Relaxed surfaces of Li3N (P6/mmm)

Miller indices refer to the conventional cell with roughly a = 3.6 Å, c = 3.9 Å. A slab's termination, or an adsorbate's site, needn't be the most stable one. Unless it was free, the lattice is the bulk crystal's, which may come from another functional.

A (10-10) slab (15 Li and 5 N atoms), relaxed in r2SCAN:
20
Lattice="3.6102 0 0 0 3.856 0 0 0 28.6503" pbc="T T F"
Li 0 0 7.029
Li 1.805 1.928 7.993
N 1.805 0 8.069
Li 0 0 9.115
Li 1.805 0 10.154
N 0 0 11.194
Li 0 1.928 11.188
Li 1.805 0 12.239
Li 0 0 13.281
N 1.805 0 14.325
Li 1.805 1.928 14.325
Li 0 0 15.369
Li 1.805 0 16.412
N 0 0 17.456
Li 0 1.928 17.463
Li 1.805 0 18.496
Li 0 0 19.535
N 1.805 0 20.581
Li 1.805 1.928 20.658
Li 0 0 21.622

A (10-13) slab (54 Li and 18 N atoms), relaxed in r2SCAN with the first 30 atoms held:
72
Lattice="7.2203 0 0 1.8051 10.1411 0 0 0 24.7591" pbc="T T F"
Li 1.805 7.752 10.398
Li 5.415 7.752 10.398
Li 3.61 2.199 10.596
Li 7.22 2.199 10.596
Li 3.61 6.788 10.794
Li 7.22 6.788 10.794
N 1.805 5.824 11.191
N 5.415 5.824 11.191
Li 3.61 4.86 11.587
Li 7.22 4.86 11.587
Li 3.61 9.449 11.785
Li 7.22 9.449 11.785
Li 1.805 3.896 11.983
Li 5.415 3.896 11.983
N 3.61 2.932 12.38
N 7.22 2.932 12.38
Li 1.805 1.968 12.776
Li 5.415 1.968 12.776
Li 1.805 6.557 12.974
Li 5.415 6.557 12.974
Li 3.61 1.005 13.172
Li 7.22 1.005 13.172
N 1.805 0.041 13.568
N 5.415 0.041 13.568
Li 1.805 9.218 13.965
Li 5.415 9.218 13.965
Li 3.61 3.665 14.163
Li 7.22 3.665 14.163
Li 3.61 8.254 14.361
Li 7.22 8.254 14.361
Li 6.92 0.888 7.036
Li 1.737 5.577 7.031
Li 5.397 5.46 7.08
Li 3.447 3.35 7.259
N 3.533 5.287 7.759
N 7.194 5.495 7.999
Li 7.51 3.577 8.086
Li 3.603 7.175 8.399
Li 7.171 7.453 8.371
Li 5.451 2.539 8.527
Li 1.854 1.558 8.663
N 7.135 1.625 8.681
N 3.688 2.003 8.754
Li 5.373 0.46 9.213
Li 3.49 4.107 9.232
Li 5.735 5.381 9.335
Li 1.503 5.468 9.297
Li 5.092 9.688 9.335
Li 2.107 9.739 9.41
N 3.606 8.554 9.943
N 7.199 8.712 9.921
N 1.802 7.418 14.788
N 5.391 7.328 14.859
Li 7.524 6.247 15.326
Li 5.738 0.492 15.418
Li 3.309 6.318 15.401
Li 1.514 0.398 15.474
Li 3.501 1.733 15.512
Li 5.388 5.436 15.572
N 3.683 3.835 16.008
Li 1.857 4.316 16.093
N 7.134 4.263 16.075
Li 5.454 3.338 16.233
Li 1.747 8.618 16.379
Li 5.396 8.752 16.378
Li 7.512 2.311 16.676
N 7.179 0.407 16.77
N 3.507 0.533 16.977
Li 3.433 2.481 17.483
Li 1.718 0.281 17.734
Li 5.373 0.406 17.666
Li 6.93 4.995 17.725

A (11-23) slab (60 Li and 20 N atoms), relaxed in r2SCAN with the first 26 atoms held:
80
Lattice="6.253 0 0 0 13.2956 0 0 0 24.5301" pbc="T T F"
Li 3.126 4.825 10.695
Li 0 11.473 10.695
Li 1.042 0.766 11.218
N 3.126 0.766 11.218
Li 5.211 0.766 11.218
N 0 7.414 11.218
Li 2.084 7.414 11.218
Li 4.169 7.414 11.218
Li 0 3.355 11.742
Li 3.126 10.003 11.742
Li 1.042 5.944 12.265
N 3.126 5.944 12.265
Li 5.211 5.944 12.265
N 0 12.591 12.265
Li 2.084 12.591 12.265
Li 4.169 12.591 12.265
Li 3.126 1.885 12.789
Li 0 8.532 12.789
N 0 4.473 13.312
Li 2.084 4.473 13.312
Li 4.169 4.473 13.312
Li 1.042 11.121 13.312
N 3.126 11.121 13.312
Li 5.211 11.121 13.312
Li 0 0.414 13.836
Li 3.126 7.062 13.836
Li 2.899 7.455 5.922
Li 3.54 10.144 6.773
Li 5.391 6.729 6.902
N 4.186 8.289 6.866
Li 2.976 13.235 6.935
Li 4.499 3.933 7.476
Li 5.702 9.151 7.691
N 5.926 5.262 8.035
N 3.303 11.803 7.975
Li 1.524 4.55 8.113
Li 5.197 11.691 8.108
Li 1.563 11.084 8.433
Li 3.293 8.179 8.522
Li 6.158 1.152 8.708
Li 4.122 5.649 8.691
N 3.233 3.873 9.005
N 6.15 10.384 9.114
Li 3.92 10.386 9.304
Li 5.645 3.833 9.353
Li 0.165 6.446 9.532
Li 3.14 12.982 9.61
Li 1.848 2.587 9.842
Li 1.256 9.138 10.02
Li 4.081 2.286 10.066
N 6.18 2.164 10.211
Li 5.278 8.904 10.242
N 3.193 8.823 10.279
N 3.199 3.075 14.319
Li 4.101 9.631 14.288
N 6.187 9.713 14.251
Li 5.299 2.954 14.464
Li 1.871 9.397 14.51
Li 1.279 2.652 14.688
Li 6.24 5.553 14.92
Li 2.962 12.089 14.998
Li 3.734 1.406 15.177
Li 5.46 8.149 15.227
N 3.23 8.151 15.416
N 6.146 1.366 15.525
Li 3.221 4.087 15.822
Li 5.257 12.886 15.839
Li 6.087 10.356 16.008
Li 1.564 7.451 16.098
Li 1.603 0.69 16.417
Li 4.182 6.844 16.422
N 3.454 13.273 16.495
N 6.076 6.732 16.555
Li 3.678 9.384 16.839
Li 4.88 1.306 17.055
Li 0.15 5.3 17.595
Li 3.988 11.806 17.628
N 5.193 10.246 17.664
Li 5.839 8.392 17.757
Li 0.227 11.08 18.608
